Relaxed structures from a DFT study of gaseous MoMeCl; name: chloro(methyl)molybdenum

They can include metastable forms and fragments. An ion may have rearranged or come apart. Learned potentials proposed many of the starting structures.

The neutral form of MoMeCl (1 C, 1 Cl, 3 H and 1 Mo atoms, quintet), relaxed in ωB97X-D3(BJ):
6
pbc="F F F"
Mo -0.442 0.672 -1.17
C -0.192 -0.237 0.696
H 0.01 -1.312 0.655
H 0.551 0.242 1.34
H -1.187 -0.096 1.162
Cl 1.26 0.73 -2.682

The cation of MoMeCl (1 C, 1 Cl, 3 H and 1 Mo atoms, charge +1, quartet), relaxed in ωB97X-D3(BJ):
6
pbc="F F F"
Mo -0.664 0.736 -1.021
C -0.101 -0.264 0.65
H 0.138 -1.312 0.445
H 0.715 0.239 1.178
H -1.022 -0.21 1.261
Cl 0.935 0.811 -2.512

The anion of MoMeCl (1 C, 1 Cl, 3 H and 1 Mo atoms, charge -1, sextet), relaxed in ωB97X-D3(BJ):
6
pbc="F F F"
Mo 0.352 0.401 -1.18
C -0.259 -0.294 0.868
H 0.014 -1.345 1.056
H 0.212 0.293 1.673
H -1.346 -0.225 1.034
Cl 1.027 1.17 -3.451
